Relaxed surfaces of InAs (F-43m)

Miller indices refer to the conventional cell with roughly a = 6.1 Å. A slab's termination, or an adsorbate's site, needn't be the most stable one. Unless it was free, the lattice is the bulk crystal's, which may come from another functional.

A (331) slab (11 As and 11 In atoms), relaxed in r2SCAN+rVV10 with the first 8 atoms held:
22
Lattice="4.301 0 0 2.1505 9.3738 0 0 0 28.6431" pbc="T T F"
In 4.301 0.987 11.705
As 4.301 5.92 12.752
In 2.15 4.44 13.101
As 0 0 14.147
In 4.301 7.894 14.496
As 2.15 3.453 15.543
In 4.301 1.973 15.891
As 4.301 6.907 16.938
As 2.15 1.595 6.987
In 4.301 0.54 7.982
As 4.301 5.011 8.292
In 2.15 3.548 8.82
As 2.15 8.314 10.065
In 4.301 6.761 10.178
As 2.15 2.483 11.351
In 2.15 5.422 17.23
As 4.301 0.887 18.337
In 4.301 8.788 18.785
In 4.301 2.999 19.804
As 2.15 4.467 19.814
In 2.15 6.8 21.003
As 4.301 8.201 21.395
